Relaxed structures: amorphous SiO2/HfO2 with an oxide layer of 75% In and 25% Po

Each slab has the added oxide between SiO2 below and HfO2 above. Learned potentials melted, quenched and relaxed it. DFT then relaxed only its middle, for up to 12 steps.

A slab (Hf24In6O109Po2Si24), relaxed in r2SCAN:
165
Lattice="10.5 0 0 0 10.5 0 0 0 29" pbc="T T F"
O 7.487 4.775 5.124
O 4.785 4.361 5.234
O 6.222 2.207 5.396
O 2.153 3.563 5.593
O 9.976 4.324 5.558
O 9.567 6.902 5.589
Si 6.265 3.812 5.683
O 1.538 8.068 5.809
O 0.274 1.742 5.883
Si 8.825 5.439 5.887
O 9.984 9.557 5.978
O 6.051 10.086 5.956
O 8.296 1.01 6.05
Si 0.625 3.317 6.128
Si 3.409 4.463 6.116
O 2.889 5.972 6.138
O 4.306 8.141 6.213
Si 10.488 8.053 6.327
Si 6.728 1.001 6.38
Si 9.77 0.587 6.471
Si 2.859 7.511 6.578
Si 5.507 8.925 6.96
O 6.395 3.799 7.303
O 8.242 5.737 7.374
O 6.797 7.999 7.397
O 0.604 3.731 7.682
O 3.838 4.085 7.65
O 6.477 1.127 8.008
O 0.049 7.833 7.979
O 9.853 0.628 8.078
Si 7.15 6.618 8.191
O 2.609 7.785 8.162
Si 5.287 4.387 8.312
O 4.895 9.647 8.278
O 5.663 5.964 8.379
Si 1.291 8.218 8.981
Si 5.719 0.265 9.131
O 1.356 9.827 9.187
Si 0.676 3.426 9.301
Si 0.188 0.4 9.419
O 0.762 1.863 9.746
O 5.272 3.72 9.726
O 7.729 6.792 9.7
O 9.816 4.062 9.99
O 6.949 10.22 10.049
O 4.734 1.065 10.109
O 1.984 4.025 10.053
O 8.226 1.984 10.39
O 1.219 7.537 10.452
O 9.623 10.293 10.493
Si 8.174 0.426 10.814
Si 8.619 3.449 10.927
O 7.318 4.403 10.905
Si 5.638 4.217 11.229
Si 7.37 6.756 11.278
Si 2.634 3.783 11.548
O 4.027 4.612 11.64
Si 4.684 1.57 11.659
O 5.836 6.018 11.694
O 7.048 8.268 11.68
O 3.158 2.206 11.836
O 5.732 2.768 12.04
Si 1.814 7.876 11.95
O 3.151 6.975 12.14
O 2.179 9.418 12.122
O 7.92 0.365 12.443
O 8.45 6.213 12.38
O 9.195 3.362 12.458
O 4.993 0.303 12.617
O 1.569 4.234 12.653
O 0.51 0.86 12.815
Si 4.557 6.555 12.79
In 10.328 5.22 12.889
O 0.657 7.337 13.039
Hf 6.451 9.438 13.13
O 5.18 7.912 13.493
In 9.297 1.517 13.568
Po 2.203 0.395 13.66
O 4.613 5.495 13.98
O 8.168 8.441 14.194
In 7.679 6.441 14.46
O 9.615 5.534 14.827
Hf 0.063 8.266 14.848
O 1.75 9.296 14.847
O 6.263 9.986 15.201
O 9.672 10.087 15.264
O 8.996 2.177 15.42
O 6.924 4.723 15.355
O 1.64 1.6 15.523
Hf 4.923 4.904 15.832
O 4.064 3.208 15.964
In 8.787 4.046 16.143
O 6.513 7.451 16.212
Hf 7.965 9.271 16.183
Po 4.776 8.947 16.325
O 3.658 6.474 16.399
O 1.052 7.289 16.374
O 9.212 7.72 16.441
In 10.319 1.193 16.812
Hf 2.979 1.929 17.024
O 4.362 0.371 17.127
Si 2.428 7.056 17.222
O 8.746 10.425 17.669
O 5.521 5.072 17.824
O 8.616 5.352 17.82
O 1.548 0.465 17.854
O 9.581 2.948 17.931
O 5.993 9.177 17.95
Hf 10.123 6.824 18.047
O 2.926 8.403 17.986
O 1.952 3.151 18.188
In 6.835 6.641 18.198
O 1.672 6.056 18.269
O 4.508 2.287 18.78
O 8.379 7.751 18.94
Hf 5.318 0.446 19.054
O 0.271 8.367 19.063
Hf 1.783 9.711 19.316
O 7.054 2.765 19.403
Hf 8.644 3.923 19.428
Hf 5.405 3.933 19.489
Hf 1.824 4.481 19.507
Hf 8.886 9.608 19.514
O 10.414 5.192 19.889
O 3.619 10.451 19.939
O 7.106 0.026 19.969
O 0.051 0.169 20.03
O 3.653 5.05 19.981
O 7.061 5.31 19.956
O 1.825 4.04 21.614
O 5.327 4.037 21.612
O 8.822 4.039 21.611
O 1.829 9.29 21.618
O 5.322 9.288 21.612
O 8.824 9.288 21.615
O 1.824 1.318 21.81
O 5.322 1.317 21.811
O 8.824 1.315 21.808
O 1.825 6.568 21.808
O 5.325 6.566 21.806
O 8.825 6.567 21.809
Hf 0.074 0.205 22.099
Hf 3.573 0.203 22.1
Hf 7.072 0.204 22.096
Hf 0.074 5.455 22.096
Hf 3.574 5.454 22.095
Hf 7.074 5.454 22.095
Hf 1.824 2.791 23.199
Hf 5.324 2.791 23.199
Hf 8.823 2.792 23.196
Hf 1.826 8.039 23.201
Hf 5.325 8.04 23.197
Hf 8.825 8.04 23.2
O 0.073 1.646 23.623
O 3.572 1.644 23.625
O 7.074 1.645 23.621
O 0.071 4.087 23.57
O 3.575 4.086 23.57
O 7.074 4.088 23.573
O 0.075 6.894 23.623
O 3.576 6.893 23.621
O 7.075 6.895 23.621
O 0.073 9.336 23.574
O 3.577 9.335 23.576
O 7.071 9.337 23.571

A slab (Hf24In6O109Po2Si24), relaxed in r2SCAN:
165
Lattice="10.5 0 0 0 10.5 0 0 0 29" pbc="T T F"
O 8.751 1.072 5.078
O 0.899 1.515 5.195
O 9.747 3.645 5.286
O 7.981 8.925 5.356
O 6.188 0.344 5.556
O 3.649 1.097 5.61
O 9.071 6.394 5.562
Si 9.928 2.061 5.666
Si 7.746 10.481 5.796
O 7.373 4.471 5.935
Si 8.949 4.845 6.067
Si 2.13 1.106 6.194
Si 8.864 7.868 6.237
O 10.311 8.581 6.316
Si 5.07 1.144 6.408
O 5.533 2.681 6.575
O 1.906 10.106 6.77
Si 6.373 3.944 7.085
O 9.815 1.931 7.295
O 2.064 2.247 7.327
O 8.029 0.079 7.401
O 5.334 5.141 7.426
Si 0.784 9.171 7.453
O 9.45 4.824 7.624
O 8.181 7.773 7.722
O 4.922 0.519 7.909
O 1.421 7.861 8.139
Si 9.256 0.728 8.234
O 7.304 3.575 8.379
O 10.433 10.126 8.466
O 3.167 4.187 8.575
Si 4.35 5.271 8.695
Si 2.384 2.801 8.79
O 3.718 6.763 8.774
Si 8.434 4.575 8.878
Si 8.4 7.325 9.295
O 7.638 5.896 9.369
Si 2.392 7.435 9.372
Si 4.742 0.97 9.451
O 3.399 1.849 9.597
O 1.041 3.064 9.577
O 8.671 1.136 9.675
O 9.859 6.894 9.901
O 6.075 1.72 9.976
O 9.138 3.787 10.042
O 4.991 4.931 10.164
O 1.761 6.314 10.34
O 7.836 8.456 10.268
O 2.59 8.688 10.359
O 4.551 10.253 10.468
Si 7.445 1.291 10.72
Si 0.028 3.447 10.728
Si 0.347 6.419 11.117
Si 3.313 9.722 11.36
O 0.224 4.835 11.594
O 7.161 10.466 11.642
Si 8.203 9.17 11.701
O 7.837 2.405 11.806
Si 4.973 5.111 11.764
O 9.66 9.787 11.764
O 0.078 2.367 11.891
O 2.343 0.292 11.998
O 5.151 6.692 12.115
O 6.255 4.371 12.387
O 0.187 7.281 12.421
O 3.641 4.567 12.568
O 4.126 9.056 12.645
In 0.469 0.43 12.796
O 7.797 8.192 12.932
Si 7.264 3.3 13
Si 4.389 7.579 13.232
O 2.943 6.885 13.463
In 0.022 3.642 13.604
O 8.473 4.051 13.804
Si 2.945 5.279 13.9
Po 5.604 0.524 13.965
O 6.543 2.338 14.098
O 1.426 4.913 14.216
In 0.552 7.773 14.319
O 0.281 1.817 14.416
O 5.24 7.695 14.616
O 0.427 9.821 14.637
Hf 7.379 7.829 14.83
O 6.967 9.893 14.917
O 3.914 5.144 15.181
O 6.715 5.874 15.5
O 9.272 7.346 15.491
O 4.725 0.569 15.703
O 1.828 7.421 15.787
Hf 0.318 0.799 16.13
Po 7.854 4.279 16.19
Hf 4.808 6.308 16.495
O 1.969 1.691 16.638
O 9.287 2.135 16.602
O 6.352 3.158 16.749
O 7.284 8.269 16.929
In 5.665 9.709 16.997
O 4.178 8.192 17.143
Hf 9.211 7.657 17.538
O 0.249 9.091 17.491
Hf 2.104 7.708 17.608
O 8.361 5.66 17.842
O 3.159 5.965 17.841
O 5.636 5.388 18.11
O 7.089 0.551 18.152
O 4.003 0.726 18.277
O 0.396 6.62 18.252
O 0.329 0.935 18.384
Hf 2.19 2.072 18.534
In 5.631 2.194 18.497
In 8.887 1.973 18.575
O 0.791 3.528 18.986
O 3.845 3.307 19.065
O 7.407 3.295 19.321
O 8.943 8.793 19.343
O 2.165 8.941 19.374
O 5.578 8.947 19.441
Hf 3.979 5.233 19.521
Hf 7.284 5.232 19.582
Hf 0.294 9.893 19.588
Hf 0.422 5.273 19.734
Hf 7.259 9.927 19.848
Hf 3.898 10.008 19.831
O 2.137 0.862 20.234
O 9.043 0.74 20.257
O 5.631 0.886 20.33
O 9.073 5.939 20.292
O 2.186 5.999 20.284
O 5.614 6.076 20.375
O 0.361 4.881 21.918
O 3.853 4.873 21.915
O 7.354 4.875 21.913
O 0.354 10.13 21.913
O 3.855 10.125 21.91
O 7.359 10.124 21.911
O 0.356 2.158 22.104
O 3.856 2.151 22.107
O 7.358 2.151 22.107
O 0.358 7.407 22.106
O 3.856 7.4 22.109
O 7.358 7.401 22.107
Hf 2.104 1.04 22.393
Hf 5.606 1.038 22.394
Hf 9.108 1.039 22.396
Hf 2.106 6.288 22.401
Hf 5.606 6.287 22.398
Hf 9.108 6.29 22.397
Hf 0.357 3.624 23.498
Hf 3.855 3.623 23.498
Hf 7.357 3.622 23.496
Hf 0.357 8.876 23.497
Hf 3.857 8.874 23.495
Hf 7.358 8.874 23.496
O 2.104 2.474 23.922
O 5.607 2.474 23.921
O 9.108 2.475 23.924
O 2.107 4.917 23.877
O 5.605 4.916 23.871
O 9.104 4.916 23.868
O 2.107 7.728 23.925
O 5.607 7.725 23.921
O 9.108 7.725 23.924
O 2.105 10.169 23.865
O 5.606 10.166 23.867
O 9.105 10.167 23.871

A slab (Hf24In6O109Po2Si24), relaxed in r2SCAN:
165
Lattice="10.5 0 0 0 10.5 0 0 0 30" pbc="T T F"
O 8.5 3.417 5.347
O 6.526 1.433 5.865
Si 7.221 2.867 6.266
O 3.839 0.305 6.435
O 5.876 3.805 6.479
Si 9.366 3.855 6.736
Si 5.399 0.698 6.831
O 9.153 5.465 6.889
O 0.466 3.497 6.956
O 6.089 9.77 7.099
O 1.533 9.385 7.286
Si 2.679 0.043 7.583
O 8.234 2.994 7.619
O 3.312 3.668 7.579
O 7.688 7.738 7.677
O 1.906 1.447 7.814
Si 4.943 3.433 7.79
Si 1.785 3.06 7.881
O 5.182 1.82 8.022
Si 8.811 6.591 8.009
O 10.291 7.312 8.202
Si 6.584 8.789 8.266
Si 1.046 8.331 8.465
O 2.461 7.602 8.908
O 5.242 8.067 8.889
O 3.459 9.999 8.929
O 5.672 4.279 8.97
O 8.081 5.749 9.207
O 7.314 9.8 9.315
O 1.367 3.552 9.378
Si 3.756 8.474 9.46
O 0.505 9.265 9.679
Si 6.99 4.725 9.843
O 8.033 3.57 10.268
O 3.856 3.623 10.502
Si 2.27 3.833 10.725
Si 7.746 10.185 10.796
O 8.415 1.142 10.965
O 1.939 5.389 11.037
O 10.356 6.978 10.957
Si 10.279 8.613 11.015
O 3.749 8.428 11.074
O 6.107 5.036 11.225
O 8.742 8.988 11.155
Si 7.706 2.522 11.435
O 6.076 2.464 11.516
Si 5.097 3.772 11.575
Si 0.61 5.839 11.809
O 6.489 10.232 11.778
O 1.994 3.005 12.115
O 10.28 4.527 12.226
O 0.374 9.067 12.445
Si 3.902 8.158 12.678
O 8.285 3.028 12.863
O 4.364 3.768 13.023
O 4.194 6.64 13.035
O 1.068 6.593 13.193
Si 6.189 10.125 13.347
O 5.02 9.053 13.392
Si 2.901 3.134 13.477
Si 9.666 3.631 13.461
O 2.605 8.73 13.508
Si 1.097 8.228 13.607
O 5.677 0.988 14.088
O 3.121 1.648 14.098
O 7.462 9.59 14.194
O 10.455 2.507 14.266
O 2.392 4.146 14.65
O 9.48 4.891 14.576
Si 4.36 1.177 15.051
Po 4.796 6.107 15.113
O 0.451 8.024 15.066
In 1.117 5.835 15.266
O 6.841 4.889 15.353
O 2.941 6.903 15.65
Si 8.375 4.745 15.806
O 4.602 2.466 16.048
O 4.208 10.408 15.987
O 5.371 7.819 16.072
Po 7.018 9.448 16.219
In 10.017 1.911 16.251
O 8.339 3.151 16.277
O 8.302 8.028 16.474
In 3.336 8.671 16.711
O 8.759 0.217 16.793
In 2.822 3.51 16.818
In 6.266 3.356 16.909
O 1.468 1.889 16.964
O 4.679 4.962 17.018
O 8.843 5.643 17.004
In 10.185 8.646 16.99
O 1.351 5.022 17.076
O 1.519 9.56 17.28
O 6.569 1.745 18.498
O 10.011 1.777 18.611
O 10.368 7.125 18.579
O 3.861 9.33 18.632
Hf 1.332 0.637 18.681
O 6.759 4.376 18.702
O 3.179 6.819 18.719
O 6.748 9.683 18.74
O 3.252 1.428 18.842
O 6.64 6.865 18.807
O 3.11 4.183 18.855
O 10.056 9.773 18.886
O 10.153 4.55 19.04
Hf 8.471 5.793 18.989
Hf 8.396 0.512 19.073
Hf 1.428 5.663 19.077
Hf 4.928 5.744 19.054
Hf 4.998 0.456 19.176
Hf 6.674 3.141 20.342
Hf 10.132 3.092 20.336
Hf 3.21 8.292 20.282
Hf 6.716 8.298 20.306
Hf 10.311 8.371 20.331
O 1.329 1.937 20.384
Hf 3.124 2.92 20.389
O 8.547 7.275 20.425
O 8.351 1.969 20.499
O 4.995 1.951 20.595
O 1.457 7.165 20.566
O 4.933 7.216 20.569
O 1.578 9.737 20.552
O 4.984 4.511 20.706
O 1.493 4.446 20.799
O 8.324 4.529 20.765
O 5.018 9.77 20.805
O 8.382 9.795 20.769
O 3.203 3.362 22.431
O 6.7 3.366 22.434
O 10.206 3.37 22.43
O 3.205 8.614 22.422
O 6.704 8.618 22.427
O 10.204 8.62 22.43
O 3.206 0.641 22.625
O 6.706 0.645 22.619
O 10.206 0.646 22.617
O 3.204 5.888 22.618
O 6.705 5.893 22.621
O 10.203 5.897 22.628
Hf 1.451 4.778 22.913
Hf 4.954 4.773 22.912
Hf 8.455 4.78 22.915
Hf 1.454 10.028 22.909
Hf 4.956 10.027 22.909
Hf 8.456 10.029 22.909
Hf 3.205 2.111 24.015
Hf 6.705 2.111 24.015
Hf 10.206 2.113 24.011
Hf 3.205 7.361 24.006
Hf 6.705 7.364 24.01
Hf 10.205 7.367 24.015
O 1.453 0.963 24.438
O 4.958 0.964 24.436
O 8.456 0.963 24.437
O 1.451 3.405 24.387
O 4.95 3.406 24.391
O 8.457 3.405 24.385
O 1.457 6.216 24.439
O 4.955 6.215 24.433
O 8.452 6.216 24.444
O 1.457 8.657 24.381
O 4.954 8.656 24.38
O 8.454 8.658 24.383

A slab (Hf24In6O109Po2Si24), relaxed in r2SCAN:
165
Lattice="10.5 0 0 0 10.5 0 0 0 29" pbc="T T F"
O 1.021 2.878 5.246
O 8.848 3.365 5.226
O 9.662 0.844 5.377
O 3.728 3.622 5.412
O 1.872 5.429 5.433
O 8.934 8.699 5.374
O 8.555 5.945 5.456
O 5.6 1.878 5.714
O 6.349 4.383 5.708
Si 10.038 2.383 5.766
Si 2.183 3.877 5.842
Si 7.954 4.515 5.972
O 3.03 7.819 6.06
Si 8.817 10.15 6.108
Si 5.149 3.364 6.16
Si 9.135 7.288 6.175
O 4.617 9.996 6.229
O 7.244 10.468 6.225
Si 1.817 6.752 6.388
O 0.26 7.228 6.353
Si 5.798 0.552 6.605
Si 4.233 8.568 6.895
O 5.679 7.827 7.09
O 10.024 2.492 7.394
O 2.139 3.711 7.463
O 8.223 7.359 7.534
O 8.171 4.303 7.588
O 9.385 9.998 7.61
O 4.959 3.397 7.788
O 2.187 6.271 7.9
O 5.723 0.973 8.187
Si 9.48 3.697 8.336
Si 6.803 7.678 8.259
O 0.044 4.913 8.439
O 3.749 8.803 8.409
O 1.15 9.013 8.407
Si 1.66 4.864 8.495
Si 10.202 9.527 8.891
Si 5.347 2.358 8.99
O 6.931 9.023 9.09
O 6.345 6.472 9.236
Si 2.506 9.127 9.322
O 9.349 8.494 9.845
O 4.006 2.53 9.926
O 9.341 3.249 9.871
O 6.558 2.692 10.02
O 2.2 4.584 9.954
O 2.871 0.047 10.078
O 10.464 0.184 10.057
O 4.751 5.044 10.391
Si 7.85 8.79 10.421
Si 3.595 3.973 10.538
Si 6.066 6.055 10.807
O 2.457 8.335 10.784
O 7.225 7.499 11.279
O 7.416 10.019 11.333
Si 6.806 3.269 11.545
Si 9.687 3.29 11.46
O 7.008 4.898 11.463
Si 0.154 0.502 11.645
Si 2.802 9.795 11.551
O 0.244 2.101 11.812
O 8.275 2.826 12.138
O 3.03 3.822 12.06
O 10.308 4.645 12.095
O 5.093 6.793 12.059
In 5.92 8.965 12.3
O 1.513 10.386 12.306
O 4.076 9.818 12.525
O 5.694 2.768 12.583
O 9.539 10.381 12.668
In 1.582 5.15 12.875
Si 4.527 6.461 13.575
O 2.912 6.552 13.592
In 4.026 3.179 13.71
O 6.663 10.386 13.761
O 5.045 5.048 14.269
Po 8.55 0.024 14.416
O 5.273 7.739 14.375
O 2.158 3.822 14.519
O 8.8 8.358 14.71
O 2.833 0.635 14.989
O 0.277 5.829 15.056
Po 4.913 0.187 15.27
O 0.659 9.599 15.254
O 5.001 2.227 15.36
In 6.96 7.576 15.543
O 0.442 1.828 15.575
O 7.874 2.351 15.634
In 6.353 3.897 15.642
Si 1.385 0.505 15.71
Hf 0.634 3.882 15.712
Hf 0.044 7.715 15.664
O 7.526 5.592 15.894
O 6.989 9.704 16.19
O 1.595 7.525 17.225
O 1.645 0.228 17.333
O 1.69 4.24 17.312
O 4.49 4.622 17.302
O 4.38 10.436 17.342
O 9.658 3.914 17.409
O 9.511 7.721 17.378
Hf 8.388 2.202 17.532
O 9.424 0.395 17.562
O 4.118 7.526 17.629
O 6.984 7.561 17.691
Hf 2.926 5.811 17.817
O 6.929 3.613 17.928
In 8.054 5.608 17.919
Hf 2.816 9.134 17.938
Hf 7.921 9.449 18.055
O 6.995 0.895 18.3
Hf 5.271 0.445 19.137
Hf 0.316 0.566 19.085
Hf 0.394 3.932 19.099
Hf 5.316 4.105 19.056
Hf 0.183 7.484 19.099
Hf 5.517 7.457 19.145
O 1.372 2.228 19.23
O 1.414 5.819 19.253
O 1.351 9.194 19.324
O 6.53 5.73 19.413
O 4.49 2.265 19.516
O 9.352 2.281 19.504
O 9.395 5.783 19.503
O 6.489 9.242 19.459
O 4 5.735 19.573
O 9.31 9.174 19.581
O 3.978 9.277 19.596
O 5.237 0.502 21.236
O 10.485 0.499 21.216
O 5.235 4 21.235
O 10.485 3.994 21.22
O 5.238 7.496 21.234
O 10.485 7.5 21.218
O 2.709 0.498 21.423
O 7.956 0.495 21.419
O 2.711 3.994 21.425
O 7.956 3.997 21.413
O 2.712 7.5 21.424
O 7.957 7.495 21.41
Hf 3.827 2.246 21.721
Hf 9.074 2.247 21.698
Hf 3.828 5.748 21.718
Hf 9.076 5.746 21.698
Hf 3.826 9.249 21.717
Hf 9.074 9.246 21.697
Hf 1.233 0.496 22.806
Hf 6.492 0.494 22.817
Hf 1.237 3.993 22.808
Hf 6.493 3.996 22.814
Hf 1.237 7.497 22.805
Hf 6.494 7.493 22.813
O 2.385 2.243 23.242
O 5.198 2.25 23.194
O 7.641 2.247 23.231
O 10.443 2.245 23.173
O 2.383 5.746 23.235
O 5.197 5.747 23.194
O 7.641 5.746 23.229
O 10.444 5.747 23.172
O 2.382 9.246 23.238
O 5.197 9.249 23.189
O 7.64 9.24 23.231
O 10.441 9.252 23.171

A slab (Hf24In6O109Po2Si24), relaxed in r2SCAN:
165
Lattice="10.5 0 0 0 10.5 0 0 0 29" pbc="T T F"
O 0.058 4.29 5.026
O 0.013 8.662 5.018
O 9.067 2.102 5.134
O 8.322 10.027 5.096
O 1.52 6.485 5.268
O 8.272 7.332 5.291
O 6.614 1.457 5.415
O 2.605 4.09 5.391
O 2.578 8.879 5.357
O 8.034 4.657 5.488
Si 9.26 3.594 5.694
Si 1.286 8.006 5.746
Si 9.034 8.709 5.667
Si 8.101 0.973 5.77
Si 1.323 4.971 5.765
O 4.821 10.1 5.781
O 4.25 2.17 5.875
O 4.728 7.453 5.912
O 4.949 4.838 6.213
Si 3.943 8.838 6.207
Si 5.319 1.043 6.271
Si 3.852 3.66 6.303
Si 8.076 6.075 6.295
Si 5.199 6.271 6.917
O 6.773 6.34 7.178
O 9.481 3.463 7.312
O 9.126 8.83 7.291
O 8.233 0.871 7.393
O 1.112 4.947 7.393
O 9.29 6.03 7.376
O 1.049 8.034 7.358
O 3.565 8.89 7.786
O 5.707 0.946 7.861
O 3.523 3.583 7.863
Si 10.117 4.784 8.015
Si 10.39 8.672 8.294
O 0.223 10.293 8.331
O 4.507 6.543 8.365
Si 7.152 0.854 8.612
O 1.491 1.993 8.64
Si 3.519 7.67 8.937
Si 2.685 3.014 9.097
O 2.145 6.861 9.329
Si 0.572 0.912 9.408
O 10.33 5.138 9.543
O 7.379 2.165 9.558
O 7.311 10.062 9.625
O 10.434 8.304 9.893
O 2.226 4.31 9.95
O 9.885 1.788 10.063
Si 1.312 5.651 10.064
O 3.575 2.177 10.166
O 4.115 8.193 10.352
O 1.232 0.052 10.639
Si 8.491 2.187 10.759
Si 0.697 9.08 11.177
Si 7.098 10.175 11.254
O 5.589 0.17 11.488
O 8.497 3.571 11.568
O 1.028 5.978 11.59
O 8.032 0.944 11.745
Si 3.374 2.43 11.748
O 1.995 8.37 11.809
Si 3.544 7.91 11.863
O 1.823 2.764 12.239
O 4.184 3.72 12.232
O 3.786 6.397 12.399
O 7.499 9.128 12.402
O 10.264 9.38 12.438
O 3.526 1.014 12.528
In 2.131 4.846 12.776
Si 4.727 10.462 12.838
O 4.274 8.918 12.903
In 5.265 5.097 13.332
O 7.351 5.597 13.264
O 9.764 1.557 13.38
Po 1.172 1.084 13.593
Po 8.57 3.859 13.637
Hf 8.812 10.107 13.697
O 10.46 4.473 13.819
O 5.271 0.397 14.259
O 2.765 4.684 14.71
O 5.613 3.524 14.773
O 7.804 0.665 15.069
In 7.343 6.842 15.082
O 8.83 8.416 15.073
O 0.174 10.229 15.062
O 1.293 2.255 15.206
O 5.164 6.125 15.205
O 2.631 8.188 15.307
Hf 6.021 1.669 15.587
Hf 0.675 8.193 15.625
O 8.146 5.019 15.698
Hf 0.969 4.4 15.76
O 0.421 6.268 15.894
O 6.238 8.262 16.206
Hf 4.247 4.367 16.277
Hf 4.245 7.739 16.349
In 0.068 1.269 16.717
O 4.363 2.294 16.686
O 9.839 3.368 16.664
In 7.743 9.593 16.848
Si 8.399 4.101 17.04
O 7.236 2.957 17.101
O 2.357 4.034 17.122
O 6.183 0.482 17.238
O 3.82 6.15 17.436
O 0.799 8.636 17.456
O 9.073 0.397 17.77
O 1.503 1.42 18.098
O 3.719 8.796 18.091
O 4.882 3.995 18.329
O 8.617 5.141 18.264
Hf 3 2.535 18.439
O 8.403 8.345 18.587
Hf 6.09 1.924 18.723
Hf 1.851 8.349 19.086
O 4.315 1.348 19.346
Hf 9.001 6.67 19.45
O 5.551 7.114 19.383
Hf 4.237 5.57 19.465
Hf 5.104 9.038 19.593
In 9.44 10.063 19.619
O 0.326 7.171 19.756
O 6.529 10.468 19.754
O 7.023 3.285 19.899
O 1.055 9.923 19.903
O 2.742 3.876 19.979
O 2.79 6.8 20.195
O 8.643 0.998 20.93
O 3.623 9.348 20.98
O 0.661 1.656 21.197
O 0.315 4.947 21.325
O 8.547 5.995 21.327
O 5.13 5.209 21.443
O 8.719 8.825 21.383
O 6.035 8.583 21.524
Hf 1.923 0.032 21.724
Hf 1.638 3.378 21.689
Hf 6.622 3.69 21.71
Hf 7.064 10.429 21.792
O 5.927 1.768 21.865
Hf 1.53 6.639 21.946
O 1.072 8.608 22.061
O 2.951 1.928 22.216
Hf 7.201 7.112 22.472
Hf 9.621 1.614 22.635
O 2.566 4.834 22.695
O 8.255 3.109 22.756
Hf 9.41 4.922 22.852
Hf 4.41 8.749 22.927
Hf 9.794 8.892 23.093
O 0.442 0.164 23.245
O 7.132 5.185 23.158
O 3.113 7.162 23.153
O 8.444 0.07 23.3
Hf 4.537 1.519 23.298
O 0.218 3.302 23.277
Hf 4.42 5.422 23.258
O 10.493 6.582 23.338
O 5.728 10.329 23.418
O 3.215 10.311 23.457
O 5.498 7.135 23.691
O 4.867 3.469 23.772
O 8.261 7.87 23.865

A slab (Hf24In6O109Po2Si24), relaxed in r2SCAN:
165
Lattice="10.5 0 0 0 10.5 0 0 0 29" pbc="T T F"
O 4.976 3.59 5.215
O 7.311 4.863 5.266
O 5.118 6.359 5.275
O 6.064 8.851 5.327
O 5.819 0.955 5.416
O 8.28 0.032 5.548
O 8.697 2.614 5.521
O 0.345 1.408 5.593
O 3.318 1.573 5.693
Si 5.746 4.946 5.731
O 3.46 8.271 5.93
Si 4.845 2.131 5.967
O 9.864 5.05 6.024
Si 5.002 7.804 6.005
Si 6.719 10.214 5.952
Si 9.296 1.217 6.097
Si 8.514 4.124 6.079
Si 1.825 1.175 6.271
O 1.703 10.051 6.277
O 1.164 7.209 6.482
Si 2.095 8.552 6.757
Si 0.31 5.913 7.056
O 5.679 4.941 7.364
O 5.481 2.404 7.477
O 1.847 2.175 7.559
O 7.958 3.794 7.575
O 5.318 7.782 7.605
O 6.62 9.999 7.589
O 9.252 0.925 7.727
O 1.253 4.799 7.788
Si 6.4 3.652 8.048
O 9.771 6.56 8.081
O 2.117 8.838 8.355
Si 1.799 3.466 8.538
Si 5.643 9.071 8.538
O 8.858 8.914 8.756
O 4.357 10.012 8.856
Si 8.967 0.065 9.096
Si 9.537 7.561 9.331
O 2.995 4.091 9.436
Si 2.896 9.742 9.45
O 6.255 3.634 9.631
O 2.373 0.732 9.743
O 0.77 2.794 9.733
O 10.368 0.21 9.912
O 6.25 8.394 9.857
O 7.833 0.723 10.037
O 8.431 6.791 10.216
O 0.396 7.651 10.213
Si 0.991 1.247 10.423
Si 7.001 7.317 10.836
O 2.795 8.85 10.778
Si 2.914 4.734 10.948
O 6.206 5.899 10.945
Si 5.937 4.332 11.046
O 2.412 6.275 11.024
Si 1.685 7.756 11.232
O 4.356 4.334 11.546
Po 10.422 4.588 11.576
In 7.74 1.606 11.909
O 1.821 3.945 11.871
O 1.055 1.159 12.015
O 6.619 3.36 12.131
O 7.282 7.991 12.207
O 9.355 3.087 12.269
O 1.169 8.173 12.684
O 7.987 0.02 13.223
O 5.091 0.409 13.375
In 1.021 10.121 13.384
O 10.417 5.264 13.457
In 6.207 8.993 13.574
O 4.424 8.017 13.698
Po 4.597 3.458 14.032
O 3.248 4.854 14.311
In 9.01 3.942 14.446
O 8.097 2.162 14.496
Si 4.071 0.431 14.622
Si 8.602 0.64 14.624
O 2.676 10.056 14.646
O 7.486 5.261 14.705
O 10.174 0.28 14.794
O 3.5 1.991 14.81
O 7.554 8.13 15.01
In 1.425 5.178 15.131
In 3.33 8.039 15.342
O 0.1 3.735 15.764
O 5.501 3.98 15.838
Si 6.394 5.435 15.823
O 1.431 7.141 15.797
O 5.377 6.678 15.929
O 4.895 10.427 15.926
O 7.898 0.032 15.985
Si 7.82 8.943 16.308
O 9.092 8.584 17.333
O 6.842 5.326 17.424
O 1.545 5.2 17.483
O 3.863 8.44 17.465
O 6.614 8.841 17.48
O 1.427 1.828 17.59
O 6.644 1.917 17.641
O 4.174 1.946 17.718
O 9.413 1.862 17.702
O 9.532 5.428 17.662
Hf 0.395 7.03 17.674
O 1.179 8.966 17.691
Hf 5.461 0.288 17.807
Hf 0.205 3.556 17.854
O 4.274 5.304 17.89
Hf 0.266 0.234 17.973
Hf 5.439 3.56 18.027
Hf 5.339 7.071 17.968
Hf 8.035 1.872 19.147
Hf 8.179 5.389 19.145
Hf 2.728 8.837 19.142
Hf 2.785 1.865 19.168
Hf 2.777 5.284 19.193
Hf 8.051 8.789 19.223
O 6.971 0.06 19.303
O 1.655 7.033 19.252
O 6.905 7.073 19.331
O 1.643 3.577 19.402
O 6.938 3.688 19.393
O 1.658 0.147 19.461
O 4.2 10.479 19.451
O 9.483 10.483 19.547
O 9.449 3.633 19.584
O 9.466 7.176 19.586
O 4.18 3.545 19.678
O 4.155 7.17 19.668
O 3.057 1.842 21.285
O 8.308 1.838 21.284
O 3.059 5.335 21.28
O 8.306 5.34 21.28
O 3.056 8.851 21.277
O 8.305 8.85 21.276
O 0.332 1.84 21.483
O 5.582 1.837 21.474
O 0.329 5.337 21.477
O 5.58 5.333 21.481
O 0.33 8.842 21.474
O 5.579 8.836 21.477
Hf 4.463 0.087 21.766
Hf 9.713 0.09 21.768
Hf 4.464 3.584 21.771
Hf 9.716 3.587 21.772
Hf 4.469 7.085 21.767
Hf 9.717 7.09 21.764
Hf 1.8 1.838 22.871
Hf 7.047 1.835 22.866
Hf 1.802 5.337 22.863
Hf 7.052 5.334 22.865
Hf 1.801 8.842 22.861
Hf 7.052 8.839 22.863
O 3.09 0.09 23.239
O 8.339 0.087 23.241
O 3.092 3.589 23.243
O 8.339 3.589 23.24
O 3.093 7.091 23.233
O 8.344 7.091 23.233
O 0.648 0.087 23.295
O 5.896 0.087 23.292
O 0.651 3.591 23.297
O 5.899 3.583 23.296
O 0.655 7.09 23.286
O 5.905 7.085 23.292
